Relaxed structures: Fd-3m HfMo2(110) on P-3m1 Ag2F(01-11)

3 cells of HfMo2(110) on 6 of Ag2F(01-11), with [1-1-2] along [2-1-10]; the film is strained by −3.5% and −4.0% in the plane and +3.6% along its normal. The learned potential PET-MAD placed the film on the substrate, for up to three pairs of terminations. DFT then relaxed up to 6 Å on each side of the interface, with the rest of the substrate held and the rest of the film rigid, and the same atoms of each slab alone.

The interface (60 Ag, 30 F, 30 Hf and 60 Mo atoms), relaxed in r2SCAN+rVV10:
180
Lattice="8.9094 0 0 0 12.5322 0 0 0 38.4" pbc="T T F"
F 0.004 4.149 7.092
F 2.974 4.149 7.092
F 5.944 4.149 7.092
F 1.489 10.415 7.092
F 4.459 10.415 7.092
F 7.429 10.415 7.092
Ag 1.485 6.084 7.24
Ag 4.455 6.084 7.24
Ag 7.425 6.084 7.24
Ag 0 12.35 7.24
Ag 2.97 12.35 7.24
Ag 5.94 12.35 7.24
Ag 1.479 2.232 7.316
Ag 4.449 2.232 7.316
Ag 7.418 2.232 7.316
Ag 2.964 8.498 7.316
Ag 5.934 8.498 7.316
Ag 8.903 8.498 7.316
F 1.49 3.204 9.64
F 4.46 3.204 9.64
F 7.429 3.204 9.64
Ag 0 5.103 9.553
Ag 2.97 5.103 9.553
Ag 5.94 5.103 9.553
F 0.005 9.47 9.64
F 2.975 9.47 9.64
F 5.944 9.47 9.64
Ag 1.485 11.369 9.553
Ag 4.455 11.369 9.553
Ag 7.425 11.369 9.553
Ag 2.964 1.238 9.674
Ag 5.934 1.238 9.674
Ag 8.903 1.238 9.674
Ag 1.479 7.504 9.674
Ag 4.449 7.504 9.674
Ag 7.419 7.504 9.674
Ag 1.485 4.062 11.901
Ag 4.455 4.062 11.901
Ag 7.424 4.062 11.901
Ag 0 10.328 11.901
Ag 2.97 10.328 11.901
Ag 5.94 10.328 11.901
Ag 1.485 0.161 12.026
Ag 4.455 0.161 12.026
Ag 7.424 0.161 12.026
F 0 2.111 11.964
F 2.97 2.111 11.964
F 5.94 2.111 11.964
Ag 0 6.427 12.026
Ag 2.97 6.427 12.026
Ag 5.94 6.427 12.026
F 1.485 8.377 11.964
F 4.455 8.377 11.964
F 7.424 8.377 11.964
Ag 1.474 9.546 14.124
Ag 0.075 3.11 14.207
Ag 2.962 3.078 14.216
F 3.005 7.374 14.237
F 7.12 0.831 14.274
Ag 5.844 3.049 14.304
Ag 1.539 5.391 14.334
Ag 4.504 5.446 14.345
Ag 7.473 9.162 14.304
Ag 8.783 11.679 14.348
Ag 3.083 11.775 14.313
F 1.409 1.158 14.367
Ag 4.428 9.192 14.354
Ag 7.376 5.31 14.476
F 8.853 7.162 14.453
F 5.96 7.266 14.569
Ag 5.866 11.426 14.617
F 4.354 1.169 14.82
Ag 7.551 2.026 16.139
Ag 1.547 7.724 16.078
Ag 3.148 4.624 16.576
Ag 8.835 10.034 16.642
Ag 2.848 10.118 16.551
Ag 1.408 12.419 16.601
Ag 6.002 9.316 16.727
Ag 3.212 1.838 16.76
F 7.565 5.076 17.132
F 1.002 5.629 17.217
Ag 5.501 3.434 17.343
Ag 0.664 3.144 17.484
F 5.536 6.319 17.537
F 8.111 0.248 17.643
Ag 8.263 7.504 17.595
Ag 3.584 7.805 17.716
F 5.915 0.968 17.78
F 4.469 11.599 17.845
Hf 7.459 4.864 19.121
Mo 4.444 5.372 19.122
Mo 1.655 1.151 19.211
Hf 7.459 1.601 19.158
Mo 3.064 3.283 19.157
Hf 1.58 5.849 19.159
Mo 5.983 7.571 19.189
Hf 1.494 9.046 19.201
Mo 7.47 9.64 19.205
Mo 0.079 11.554 19.158
Hf 4.491 0.662 19.252
Hf 4.546 10.106 19.279
Mo 0.792 3.273 20.462
Mo 5.28 3.307 20.473
Mo 3.78 7.444 20.544
Mo 8.212 7.455 20.499
Mo 2.249 11.618 20.547
Mo 6.747 11.635 20.631
Hf 0.065 0.666 21.898
Mo 5.99 1.208 21.906
Hf 3.016 1.733 21.907
Mo 7.485 3.276 21.869
Hf 3.03 4.828 21.889
Mo 0.057 5.351 21.876
Hf 5.991 5.896 21.877
Mo 1.534 7.438 21.888
Hf 6.006 9.014 21.938
Mo 3.02 9.535 21.909
Hf 0.06 10.053 21.926
Mo 4.499 11.643 21.941
Mo 0.787 3.276 23.3
Mo 5.271 3.279 23.304
Mo 3.763 7.445 23.317
Mo 8.239 7.438 23.309
Mo 2.295 11.634 23.318
Mo 6.737 11.64 23.335
Hf 4.512 0.666 24.687
Mo 1.544 1.187 24.686
Hf 7.486 1.706 24.687
Mo 3.031 3.275 24.686
Hf 7.481 4.844 24.687
Mo 4.514 5.364 24.686
Hf 1.546 5.884 24.687
Mo 6 7.452 24.686
Hf 1.542 9.021 24.687
Mo 7.484 9.542 24.686
Hf 4.516 10.061 24.687
Mo 0.061 11.63 24.686
Mo 0.803 3.275 26.067
Mo 5.257 3.277 26.068
Mo 3.773 7.452 26.067
Mo 8.227 7.454 26.068
Mo 2.288 11.631 26.068
Mo 6.743 11.63 26.067
Hf 0.06 0.668 27.436
Mo 6.002 1.187 27.414
Hf 3.031 1.71 27.439
Mo 7.486 3.275 27.415
Hf 3.03 4.845 27.436
Mo 0.062 5.364 27.414
Hf 6.001 5.887 27.439
Mo 1.546 7.453 27.415
Hf 6 9.023 27.436
Mo 3.032 9.541 27.414
Hf 0.061 10.064 27.439
Mo 4.516 11.63 27.415
Mo 0.796 3.287 28.785
Mo 5.27 3.267 28.784
Mo 8.24 7.444 28.784
Mo 3.766 7.464 28.785
Mo 2.3 11.621 28.784
Mo 6.736 11.642 28.785
Hf 4.526 0.663 30.125
Hf 7.482 1.719 30.123
Hf 7.496 4.841 30.125
Hf 1.543 5.896 30.123
Hf 1.557 9.018 30.125
Hf 4.513 10.074 30.123
Mo 1.55 1.184 30.198
Mo 3.032 3.275 30.203
Mo 4.519 5.361 30.198
Mo 6.002 7.453 30.203
Mo 7.489 9.539 30.198
Mo 0.062 11.63 30.203
Mo 5.341 3.221 31.369
Mo 0.737 3.332 31.367
Mo 8.31 7.399 31.369
Mo 3.707 7.509 31.367
Mo 2.371 11.576 31.369
Mo 6.677 11.686 31.367

The strained slab of Fd-3m HfMo2(110) alone (30 Hf and 60 Mo atoms), relaxed in r2SCAN+rVV10:
90
Lattice="8.9094 0 0 0 12.5322 0 0 0 25.6" pbc="T T F"
Mo 1.554 1.206 6.65
Mo 7.474 9.552 6.641
Mo 3.043 3.277 6.72
Mo 4.496 5.376 6.653
Mo 6.017 7.471 6.729
Mo 0.071 11.626 6.734
Hf 4.473 0.691 6.796
Hf 7.532 1.676 6.799
Hf 7.431 4.87 6.8
Hf 1.583 5.85 6.796
Hf 1.497 9.042 6.798
Hf 4.554 10.034 6.796
Mo 0.793 3.282 7.987
Mo 5.264 3.269 7.984
Mo 8.235 7.445 7.986
Mo 3.766 7.456 7.982
Mo 2.291 11.625 7.981
Mo 6.735 11.635 7.987
Hf 0.077 0.656 9.39
Mo 5.997 1.183 9.415
Hf 3.01 1.717 9.387
Mo 7.479 3.273 9.407
Hf 3.044 4.832 9.389
Mo 0.056 5.36 9.416
Hf 5.978 5.894 9.389
Mo 1.541 7.449 9.404
Hf 6.015 9.011 9.389
Mo 3.026 9.538 9.413
Hf 0.04 10.07 9.388
Mo 4.51 11.629 9.403
Mo 0.795 3.274 10.815
Mo 5.26 3.273 10.816
Mo 3.765 7.451 10.814
Mo 8.229 7.45 10.816
Mo 2.29 11.628 10.815
Mo 6.735 11.629 10.815
Hf 4.509 0.665 12.188
Mo 1.542 1.185 12.186
Hf 7.484 1.705 12.188
Mo 3.028 3.273 12.187
Hf 7.479 4.842 12.188
Mo 4.512 5.363 12.186
Hf 1.544 5.882 12.188
Mo 5.998 7.45 12.187
Hf 1.54 9.02 12.188
Mo 7.482 9.54 12.186
Hf 4.514 10.059 12.188
Mo 0.058 11.628 12.187
Mo 0.801 3.273 13.568
Mo 5.255 3.275 13.569
Mo 3.771 7.451 13.568
Mo 8.225 7.452 13.569
Mo 2.285 11.63 13.569
Mo 6.741 11.628 13.568
Hf 0.058 0.666 14.937
Mo 5.999 1.185 14.915
Hf 3.029 1.708 14.939
Mo 7.484 3.274 14.915
Hf 3.028 4.844 14.937
Mo 0.06 5.362 14.915
Hf 5.998 5.885 14.939
Mo 1.544 7.451 14.915
Hf 5.998 9.021 14.937
Mo 3.029 9.54 14.915
Hf 0.059 10.063 14.939
Mo 4.514 11.629 14.915
Mo 0.794 3.285 16.286
Mo 5.268 3.265 16.285
Mo 8.237 7.442 16.285
Mo 3.764 7.463 16.286
Mo 2.298 11.62 16.285
Mo 6.734 11.64 16.286
Hf 4.524 0.662 17.625
Hf 7.48 1.717 17.624
Hf 7.494 4.839 17.625
Hf 1.54 5.895 17.624
Hf 1.554 9.017 17.625
Hf 4.51 10.072 17.624
Mo 1.547 1.182 17.698
Mo 3.03 3.274 17.704
Mo 4.517 5.36 17.698
Mo 6 7.451 17.704
Mo 7.487 9.537 17.698
Mo 0.06 11.629 17.704
Mo 5.338 3.22 18.869
Mo 0.735 3.33 18.867
Mo 8.308 7.397 18.869
Mo 3.704 7.507 18.867
Mo 2.369 11.575 18.869
Mo 6.674 11.685 18.867

The interface (60 Ag, 30 F, 30 Hf and 60 Mo atoms), relaxed in r2SCAN+rVV10:
180
Lattice="8.9094 0 0 0 12.5322 0 0 0 38.4" pbc="T T F"
F 0.004 4.149 6.907
F 2.974 4.149 6.907
F 5.944 4.149 6.907
F 1.489 10.415 6.907
F 4.459 10.415 6.907
F 7.429 10.415 6.907
Ag 1.479 2.232 7.132
Ag 4.449 2.232 7.132
Ag 7.418 2.232 7.132
Ag 1.485 6.084 7.055
Ag 4.455 6.084 7.055
Ag 7.425 6.084 7.055
Ag 2.964 8.498 7.132
Ag 5.934 8.498 7.132
Ag 8.903 8.498 7.132
Ag 0 12.35 7.055
Ag 2.97 12.35 7.055
Ag 5.94 12.35 7.055
Ag 0 5.103 9.368
Ag 2.97 5.103 9.368
Ag 5.94 5.103 9.368
Ag 1.485 11.369 9.368
Ag 4.455 11.369 9.368
Ag 7.425 11.369 9.368
Ag 2.964 1.238 9.489
Ag 5.934 1.238 9.489
Ag 8.903 1.238 9.489
F 1.49 3.204 9.455
F 4.46 3.204 9.455
F 7.429 3.204 9.455
Ag 1.479 7.504 9.489
Ag 4.449 7.504 9.489
Ag 7.419 7.504 9.489
F 0.005 9.47 9.455
F 2.975 9.47 9.455
F 5.944 9.47 9.455
Ag 1.485 4.062 11.717
Ag 4.455 4.062 11.717
Ag 7.424 4.062 11.717
Ag 0 10.328 11.717
Ag 2.97 10.328 11.717
Ag 5.94 10.328 11.717
Ag 1.485 0.161 11.841
Ag 4.455 0.161 11.841
Ag 7.424 0.161 11.841
F 0 2.111 11.779
F 2.97 2.111 11.779
F 5.94 2.111 11.779
Ag 0 6.427 11.841
Ag 2.97 6.427 11.841
Ag 5.94 6.427 11.841
F 1.485 8.377 11.779
F 4.455 8.377 11.779
F 7.424 8.377 11.779
Ag 3.034 3.107 13.924
Ag 7.478 9.136 13.926
F 6.253 0.605 13.957
F 1.37 0.749 14.041
Ag 8.841 3.232 14.046
F 2.863 7.439 13.971
Ag 7.393 5.508 14.067
Ag 4.39 9.175 14.066
Ag 5.886 3.029 14.248
Ag 4.52 5.443 14.151
Ag 8.814 11.529 14.194
Ag 3.151 11.601 14.162
Ag 1.568 5.443 14.296
F 5.903 7.409 14.432
F 0.119 7.33 14.504
Ag 1.605 9.332 14.759
Ag 5.93 11.117 15.105
F 3.595 1 15.438
Ag 7.697 1.275 15.639
Ag 1.48 2.117 15.899
F 3.688 6.525 16.149
F 7.415 5.832 16.303
Ag 8.241 9.92 16.341
Ag 3.866 3.81 16.462
Ag 6.635 7.856 16.802
Ag 3.87 8.854 16.834
Ag 6.794 3.718 16.904
Ag 0.785 4.552 16.923
Ag 0.705 7.478 16.874
Ag 3.832 11.65 16.914
Ag 5.268 1.462 17.014
F 7.379 11.942 17.451
Ag 1.547 10.169 17.691
F 0.854 0.124 17.891
Mo 3.023 6.075 17.985
F 5.253 6.054 18.021
F 2.688 1.867 18.069
Mo 8.734 2.052 18.167
Mo 6.055 10.249 18.164
Mo 2.336 8.129 19.338
Mo 6.611 1.998 19.383
Hf 2.272 3.52 19.379
Mo 8.205 4.09 19.448
Mo 0.808 6.081 19.362
Hf 8.25 8.684 19.375
Mo 3.793 10.27 19.387
Hf 8.246 11.851 19.377
Hf 2.301 0.331 19.492
Hf 5.226 4.537 19.514
Hf 5.255 7.653 19.471
Mo 5.213 12.422 19.461
Mo 7.556 6.068 20.749
Mo 1.602 10.209 20.694
Mo 0.084 1.904 20.806
Mo 4.564 1.877 20.809
Mo 3.06 6.074 20.826
Mo 6.06 10.248 20.78
Hf 6.779 0.339 22.144
Hf 0.843 7.659 22.145
Hf 3.803 8.704 22.143
Mo 8.282 10.251 22.125
Mo 0.837 12.327 22.144
Mo 2.32 1.9 22.156
Hf 6.765 3.477 22.179
Mo 3.788 3.991 22.158
Hf 0.824 4.522 22.162
Mo 5.303 6.082 22.167
Mo 6.787 8.165 22.153
Hf 3.799 11.813 22.167
Mo 0.091 1.903 23.548
Mo 1.569 10.259 23.541
Mo 6.038 10.26 23.538
Mo 4.539 1.907 23.563
Mo 3.066 6.088 23.564
Mo 7.517 6.088 23.551
Hf 2.327 0.334 24.935
Mo 6.781 1.902 24.934
Hf 2.322 3.471 24.934
Mo 8.264 3.992 24.933
Hf 5.297 4.511 24.935
Mo 0.841 6.08 24.934
Hf 5.292 7.649 24.934
Mo 2.325 8.169 24.933
Hf 8.267 8.689 24.935
Mo 3.811 10.257 24.934
Hf 8.262 11.826 24.934
Mo 5.295 12.347 24.933
Mo 0.096 1.902 26.3
Mo 4.554 1.904 26.297
Mo 3.066 6.08 26.3
Mo 7.524 6.082 26.297
Mo 1.584 10.259 26.297
Mo 6.036 10.257 26.3
Hf 6.769 0.344 27.671
Mo 2.362 1.894 27.66
Hf 6.787 3.468 27.682
Mo 3.833 3.96 27.661
Hf 0.83 4.521 27.671
Mo 5.332 6.072 27.66
Hf 0.847 7.646 27.682
Mo 6.803 8.137 27.661
Hf 3.8 8.698 27.671
Mo 8.301 10.249 27.66
Hf 3.817 11.823 27.682
Mo 0.864 12.314 27.661
Mo 0.107 1.898 28.975
Mo 3.076 6.076 28.975
Mo 6.046 10.253 28.975
Mo 4.577 1.892 29.149
Mo 7.547 6.07 29.149
Mo 1.607 10.247 29.149
Hf 2.291 0.367 30.325
Hf 2.268 3.516 30.318
Hf 5.261 4.544 30.325
Hf 5.238 7.694 30.318
Hf 8.231 8.721 30.325
Hf 8.207 11.871 30.318
Mo 6.724 1.904 30.428
Mo 8.248 4.051 30.43
Mo 0.785 6.082 30.428
Mo 2.309 8.228 30.43
Mo 3.754 10.259 30.428
Mo 5.279 12.405 30.43
Mo 0.096 1.908 31.535
Mo 3.066 6.085 31.535
Mo 6.035 10.263 31.535

The strained slab of Fd-3m HfMo2(110) alone (30 Hf and 60 Mo atoms), relaxed in r2SCAN+rVV10:
90
Lattice="8.9094 0 0 0 12.5322 0 0 0 26.88" pbc="T T F"
Mo 0.12 1.863 6.768
Mo 3.09 6.041 6.768
Mo 6.059 10.218 6.768
Mo 6.732 1.883 7.914
Mo 8.245 4.003 7.888
Mo 0.793 6.061 7.914
Mo 2.305 8.18 7.888
Mo 3.763 10.238 7.914
Mo 5.275 12.358 7.888
Hf 2.278 0.334 7.986
Hf 2.264 3.483 7.998
Hf 5.248 4.512 7.986
Hf 5.234 7.661 7.998
Hf 8.218 8.689 7.986
Hf 8.204 11.838 7.998
Mo 4.567 1.87 9.19
Mo 7.536 6.047 9.19
Mo 1.597 10.225 9.19
Mo 0.098 1.876 9.345
Mo 3.068 6.053 9.345
Mo 6.038 10.23 9.345
Hf 6.767 3.458 10.647
Hf 0.828 7.635 10.647
Hf 3.797 11.813 10.647
Hf 6.751 0.333 10.655
Mo 2.336 1.881 10.669
Mo 3.81 3.957 10.679
Hf 0.811 4.511 10.655
Mo 5.306 6.058 10.669
Mo 6.78 8.135 10.679
Hf 3.781 8.688 10.655
Mo 8.276 10.236 10.669
Mo 0.841 12.312 10.679
Mo 0.085 1.891 12.067
Mo 4.54 1.888 12.055
Mo 3.055 6.069 12.067
Mo 7.51 6.065 12.055
Mo 1.571 10.242 12.055
Mo 6.025 10.246 12.067
Hf 2.321 0.316 13.443
Mo 6.775 1.884 13.442
Hf 2.316 3.453 13.442
Mo 8.258 3.974 13.441
Hf 5.29 4.493 13.443
Mo 0.835 6.061 13.442
Hf 5.286 7.631 13.442
Mo 2.318 8.151 13.441
Hf 8.26 8.67 13.443
Mo 3.805 10.239 13.442
Hf 8.256 11.808 13.442
Mo 5.288 12.328 13.441
Mo 0.09 1.884 14.809
Mo 4.548 1.886 14.805
Mo 3.06 6.061 14.809
Mo 7.517 6.063 14.805
Mo 1.578 10.241 14.805
Mo 6.029 10.239 14.809
Hf 6.763 0.325 16.18
Mo 2.355 1.876 16.168
Hf 6.781 3.45 16.19
Mo 3.827 3.941 16.169
Hf 0.823 4.503 16.18
Mo 5.325 6.053 16.168
Hf 0.841 7.628 16.19
Mo 6.797 8.119 16.169
Hf 3.793 8.68 16.18
Mo 8.295 10.231 16.168
Hf 3.811 11.805 16.19
Mo 0.857 12.296 16.169
Mo 0.1 1.88 17.483
Mo 3.07 6.057 17.483
Mo 6.04 10.235 17.483
Mo 4.571 1.874 17.658
Mo 7.541 6.051 17.658
Mo 1.601 10.229 17.658
Hf 2.285 0.348 18.833
Hf 2.261 3.498 18.826
Hf 5.255 4.526 18.833
Hf 5.231 7.676 18.826
Hf 8.225 8.703 18.833
Hf 8.201 11.853 18.826
Mo 6.718 1.886 18.936
Mo 8.242 4.032 18.938
Mo 0.778 6.063 18.936
Mo 2.303 8.21 18.938
Mo 3.748 10.241 18.936
Mo 5.272 12.387 18.938
Mo 0.089 1.89 20.043
Mo 3.059 6.067 20.043
Mo 6.029 10.245 20.043

The interface (60 Ag, 30 F, 30 Hf and 60 Mo atoms), relaxed in r2SCAN+rVV10:
180
Lattice="8.9094 0 0 0 12.5322 0 0 0 38.4" pbc="T T F"
F 0.004 4.149 7.272
F 2.974 4.149 7.272
F 5.944 4.149 7.272
F 1.489 10.415 7.272
F 4.459 10.415 7.272
F 7.429 10.415 7.272
Ag 1.485 6.084 7.42
Ag 4.455 6.084 7.42
Ag 7.425 6.084 7.42
Ag 0 12.35 7.42
Ag 2.97 12.35 7.42
Ag 5.94 12.35 7.42
Ag 1.479 2.232 7.497
Ag 4.449 2.232 7.497
Ag 7.418 2.232 7.497
Ag 2.964 8.498 7.497
Ag 5.934 8.498 7.497
Ag 8.903 8.498 7.497
Ag 0 5.103 9.733
Ag 2.97 5.103 9.733
Ag 5.94 5.103 9.733
Ag 1.485 11.369 9.733
Ag 4.455 11.369 9.733
Ag 7.425 11.369 9.733
F 1.49 3.204 9.821
F 4.46 3.204 9.821
F 7.429 3.204 9.821
F 0.005 9.47 9.821
F 2.975 9.47 9.821
F 5.944 9.47 9.821
Ag 2.964 1.238 9.854
Ag 5.934 1.238 9.854
Ag 8.903 1.238 9.854
Ag 1.479 7.504 9.854
Ag 4.449 7.504 9.854
Ag 7.419 7.504 9.854
F 0 2.111 12.144
F 2.97 2.111 12.144
F 5.94 2.111 12.144
Ag 1.485 4.062 12.082
Ag 4.455 4.062 12.082
Ag 7.424 4.062 12.082
F 1.485 8.377 12.144
F 4.455 8.377 12.144
F 7.424 8.377 12.144
Ag 0 10.328 12.082
Ag 2.97 10.328 12.082
Ag 5.94 10.328 12.082
Ag 1.485 0.161 12.207
Ag 4.455 0.161 12.207
Ag 7.424 0.161 12.207
Ag 0 6.427 12.207
Ag 2.97 6.427 12.207
Ag 5.94 6.427 12.207
F 4.479 1.287 14.19
Ag 3.046 3.118 14.325
Ag 8.795 3.162 14.339
Ag 1.082 8.925 14.335
F 2.842 7.351 14.401
Ag 7.229 9.384 14.376
F 1.518 0.926 14.55
Ag 7.482 5.571 14.512
Ag 3.317 11.8 14.538
F 7.003 0.206 14.565
Ag 6.009 3.224 14.628
Ag 4.462 5.509 14.564
Ag 4.198 9.205 14.601
Ag 0.124 11.523 14.582
F 5.884 7.399 14.655
Ag 1.558 5.304 14.871
F 0.167 7.068 15.461
Ag 5.676 11.078 15.953
Ag 7.704 1.428 16.294
Ag 1.989 10.386 16.301
Ag 4.8 1.4 16.386
Ag 1.409 2.4 16.379
F 6.899 5.982 16.838
F 3.448 6.471 16.837
Ag 6.201 8.358 16.909
Ag 8.276 10.032 16.893
Ag 3.691 3.955 16.961
Ag 6.506 3.473 17.652
Ag 0.69 4.705 17.653
Ag 0.754 7.782 17.683
Ag 3.681 8.939 17.802
Ag 3.735 11.887 17.798
F 7.309 11.982 18.15
F 5.139 6.206 18.721
F 0.735 12.502 18.707
F 2.17 1.942 18.779
Mo 8.733 2.155 18.847
Mo 2.921 6.182 18.772
Mo 7.371 6.263 18.781
Mo 5.993 10.378 18.908
Mo 4.419 2.045 18.964
Mo 1.376 10.374 18.973
Mo 8.095 4.165 20.14
Mo 0.669 6.229 20.11
Hf 8.069 8.819 20.149
Mo 6.593 2.06 20.21
Hf 2.153 3.67 20.193
Hf 5.113 4.626 20.244
Hf 5.141 7.801 20.238
Mo 2.156 8.296 20.165
Mo 3.657 10.385 20.241
Hf 8.034 11.979 20.171
Hf 2.161 0.439 20.339
Mo 5.077 12.489 20.264
Mo 8.81 2.047 21.596
Mo 4.369 2.061 21.647
Mo 2.885 6.241 21.576
Mo 7.344 6.222 21.572
Mo 1.371 10.385 21.617
Mo 5.857 10.397 21.587
Hf 6.592 0.476 22.975
Mo 2.13 2.057 22.968
Hf 6.605 3.619 22.976
Mo 3.622 4.149 22.956
Hf 0.652 4.671 22.954
Mo 5.115 6.224 22.96
Hf 0.657 7.782 22.95
Mo 6.601 8.304 22.953
Hf 3.627 8.833 22.963
Mo 8.069 10.397 22.961
Hf 3.629 11.959 22.993
Mo 0.646 12.489 22.968
Mo 8.824 2.045 24.349
Mo 2.884 6.223 24.349
Mo 5.854 10.4 24.349
Mo 4.368 2.047 24.35
Mo 7.338 6.224 24.35
Mo 1.399 10.402 24.35
Hf 2.142 0.477 25.729
Mo 6.596 2.045 25.728
Hf 2.138 3.614 25.728
Mo 8.08 4.135 25.727
Hf 5.112 4.654 25.729
Mo 0.657 6.222 25.728
Hf 5.108 7.792 25.728
Mo 2.14 8.312 25.727
Hf 8.082 8.831 25.729
Mo 3.627 10.4 25.728
Hf 8.078 11.969 25.728
Mo 5.11 12.49 25.727
Mo 8.833 2.037 27.086
Mo 4.361 2.053 27.089
Mo 2.893 6.214 27.086
Mo 7.331 6.231 27.089
Mo 1.391 10.408 27.089
Mo 5.863 10.392 27.086
Hf 6.576 0.491 28.455
Mo 2.141 2.044 28.479
Hf 6.618 3.603 28.454
Mo 3.627 4.131 28.48
Hf 0.636 4.669 28.455
Mo 5.111 6.221 28.479
Hf 0.678 7.78 28.454
Mo 6.597 8.309 28.48
Hf 3.606 8.846 28.455
Mo 8.081 10.399 28.479
Hf 3.648 11.957 28.454
Mo 0.658 12.486 28.48
Mo 4.395 2.032 29.916
Mo 8.807 2.057 29.908
Mo 2.867 6.235 29.908
Mo 7.365 6.21 29.916
Mo 1.425 10.387 29.916
Mo 5.837 10.412 29.908
Hf 2.191 0.448 31.068
Hf 2.093 3.646 31.063
Hf 5.161 4.625 31.068
Hf 5.063 7.823 31.063
Hf 8.13 8.802 31.068
Hf 8.033 12 31.063
Mo 6.607 2.055 31.172
Mo 8.085 4.137 31.175
Mo 0.668 6.232 31.172
Mo 2.146 8.315 31.175
Mo 3.638 10.409 31.172
Mo 5.115 12.492 31.175

The strained slab of Fd-3m HfMo2(110) alone (30 Hf and 60 Mo atoms), relaxed in r2SCAN+rVV10:
90
Lattice="8.9094 0 0 0 12.5322 0 0 0 25.6" pbc="T T F"
Mo 0.047 1.89 6.728
Mo 4.19 2.154 6.728
Mo 3.017 6.068 6.728
Mo 7.16 6.331 6.728
Mo 5.987 10.245 6.728
Mo 1.221 10.509 6.728
Mo 6.575 2.02 7.844
Mo 8.06 4.109 7.841
Mo 0.635 6.198 7.844
Mo 2.12 8.286 7.841
Mo 3.605 10.375 7.844
Mo 5.09 12.463 7.841
Hf 2.13 0.448 7.968
Hf 2.109 3.594 7.968
Hf 5.1 4.625 7.968
Hf 5.079 7.771 7.968
Hf 8.07 8.803 7.968
Hf 8.049 11.949 7.968
Mo 4.346 2.023 9.274
Mo 8.804 2.018 9.276
Mo 2.864 6.195 9.276
Mo 7.315 6.2 9.274
Mo 1.376 10.377 9.274
Mo 5.834 10.373 9.276
Hf 6.566 0.459 10.639
Hf 6.583 3.581 10.639
Hf 0.627 4.636 10.639
Hf 0.643 7.758 10.639
Hf 3.597 8.814 10.639
Hf 3.613 11.936 10.639
Mo 2.12 2.02 10.676
Mo 3.605 4.109 10.672
Mo 5.09 6.197 10.676
Mo 6.575 8.286 10.672
Mo 8.06 10.375 10.676
Mo 0.635 12.464 10.672
Mo 4.347 2.021 12.038
Mo 8.802 2.019 12.037
Mo 2.863 6.197 12.037
Mo 7.317 6.198 12.038
Mo 1.377 10.376 12.038
Mo 5.833 10.374 12.037
Hf 2.121 0.451 13.417
Mo 6.575 2.019 13.416
Hf 2.116 3.588 13.416
Mo 8.058 4.109 13.415
Hf 5.091 4.628 13.417
Mo 0.635 6.197 13.416
Hf 5.086 7.766 13.416
Mo 2.119 8.286 13.415
Hf 8.06 8.806 13.417
Mo 3.605 10.374 13.416
Hf 8.056 11.943 13.416
Mo 5.088 12.464 13.415
Mo 4.34 2.027 14.777
Mo 8.811 2.011 14.774
Mo 2.872 6.189 14.774
Mo 7.309 6.205 14.777
Mo 1.37 10.382 14.777
Mo 5.842 10.366 14.774
Hf 6.554 0.465 16.143
Hf 6.596 3.577 16.142
Hf 0.615 4.643 16.143
Hf 0.657 7.754 16.142
Hf 3.584 8.82 16.143
Hf 3.626 11.931 16.142
Mo 2.12 2.018 16.167
Mo 3.606 4.105 16.168
Mo 5.09 6.195 16.167
Mo 6.576 8.283 16.168
Mo 8.059 10.373 16.167
Mo 0.636 12.46 16.168
Mo 4.373 2.006 17.604
Mo 8.785 2.031 17.596
Mo 2.846 6.209 17.596
Mo 7.343 6.184 17.604
Mo 1.404 10.361 17.604
Mo 5.815 10.386 17.596
Hf 2.169 0.422 18.756
Hf 2.072 3.62 18.751
Hf 5.139 4.599 18.756
Hf 5.042 7.797 18.751
Hf 8.109 8.776 18.756
Hf 8.011 11.975 18.751
Mo 6.586 2.029 18.86
Mo 8.064 4.111 18.863
Mo 0.646 6.206 18.86
Mo 2.124 8.289 18.863
Mo 3.616 10.384 18.86
Mo 5.094 12.466 18.863
